Relaxed point defects in Rh2ZnSe4 (Fd-3m)

Each is one defect in a periodic cell, named by the atoms that it adds and removes. Nearby atoms may have rearranged, and its site needn't be the most stable one. Unless it was free, the lattice is the bulk crystal's, which may come from another functional.

One interstitial H atom (HRh16Se32Zn8, charge +1), loosely relaxed in r2SCAN:
57
Lattice="0 10.4544 0 -10.4544 0 0 0 0 10.4544" pbc="T T T"
Se -7.982 0.111 0.118
Se -10.332 2.477 0.111
Se -2.755 5.347 0.116
Se -5.106 7.703 0.113
Zn -3.921 1.261 1.265
Zn -9.149 6.546 1.264
Se -7.738 2.475 2.445
Se -10.352 0.108 2.479
Se -5.098 5.362 2.474
Se -2.755 7.698 2.47
Rh -0.054 2.595 2.604
Rh -2.628 5.217 2.603
Rh -5.232 7.837 2.602
Rh -7.866 10.433 2.617
Se -2.495 2.733 2.741
Se -0.147 5.124 2.724
Se -7.721 7.971 2.732
Se -5.364 10.318 2.731
H -8.955 3.309 2.935
Zn -1.326 9.128 3.917
Zn -6.408 4.008 4.027
Se -0.144 2.725 5.105
Se -2.497 5.089 5.095
Se -5.371 7.956 5.09
Se -7.72 10.307 5.1
Rh -2.617 2.601 5.223
Rh -0.018 5.215 5.218
Rh -7.856 7.832 5.217
Rh -5.237 10.434 5.22
Se -2.753 0.115 5.347
Se -7.982 5.351 5.348
Se -10.339 7.697 5.348
Se -5.087 2.459 5.365
Zn -9.158 1.275 6.544
Zn -3.924 6.535 6.539
Se -5.108 0.11 7.708
Se -2.752 2.464 7.703
Se -10.34 5.34 7.705
Se -7.978 7.698 7.699
Rh -5.231 2.601 7.832
Rh -7.851 5.217 7.829
Rh -0.006 7.828 7.832
Rh -2.621 10.436 7.829
Se -7.723 2.731 7.962
Se -5.362 5.09 7.955
Se -2.488 7.956 7.961
Se -0.137 10.311 7.96
Zn -1.324 3.912 9.13
Zn -6.546 9.135 9.132
Se -5.354 2.736 10.309
Se -7.715 5.086 10.308
Se -0.143 7.964 10.313
Se -2.488 10.303 10.308
Rh -7.837 2.604 10.432
Rh -5.235 5.22 10.44
Rh -2.624 7.827 10.442
Rh -0.009 10.446 10.445

One interstitial H atom (HRh16Se32Zn8, atomic moments summing to 0.8 μB), loosely relaxed in r2SCAN:
57
Lattice="0 10.4544 0 -10.4544 0 0 0 0 10.4544" pbc="T T T"
Rh -0.004 0.004 0.002
Se -7.973 0.113 0.113
Se -10.304 2.493 0.142
Se -2.748 5.356 0.114
Se -5.102 7.712 0.112
Zn -3.966 1.306 1.292
Zn -9.181 6.525 1.292
Se -7.557 2.426 2.432
Se -10.321 0.137 2.498
Se -5.1 5.372 2.467
Se -2.75 7.72 2.472
Rh -0.124 2.612 2.609
Rh -2.64 5.241 2.602
Rh -5.237 7.835 2.6
Rh -7.829 10.424 2.607
Se -2.629 2.758 2.744
Se -0.169 5.108 2.728
Se -7.733 7.957 2.729
Se -5.349 10.302 2.737
H -8.948 3.018 2.903
Zn -1.305 9.145 3.901
Zn -6.397 3.989 3.99
Se -0.176 2.732 5.094
Se -2.508 5.096 5.093
Se -5.367 7.956 5.088
Se -7.723 10.311 5.095
Rh -2.651 2.608 5.231
Rh -0.024 5.219 5.22
Rh -7.853 7.827 5.216
Rh -5.239 10.435 5.224
Se -2.754 0.122 5.349
Se -7.985 5.341 5.335
Se -10.336 7.702 5.347
Se -5.106 2.461 5.371
Zn -9.186 1.304 6.519
Zn -3.918 6.54 6.536
Se -5.107 0.114 7.714
Se -2.751 2.477 7.717
Se -10.337 5.344 7.709
Se -7.977 7.7 7.699
Rh -5.237 2.606 7.83
Rh -7.849 5.219 7.824
Rh -0.005 7.834 7.833
Rh -2.617 10.45 7.836
Se -5.359 5.095 7.948
Se -7.735 2.732 7.952
Se -2.487 7.968 7.963
Se -0.132 10.322 7.966
Zn -6.545 9.137 9.134
Zn -1.298 3.895 9.153
Se -5.338 2.748 10.287
Se -7.717 5.091 10.31
Se -0.137 7.973 10.317
Se -2.492 10.328 10.325
Rh -7.806 2.604 10.428
Rh -5.233 5.228 10.434
Rh -2.616 7.842 10.444
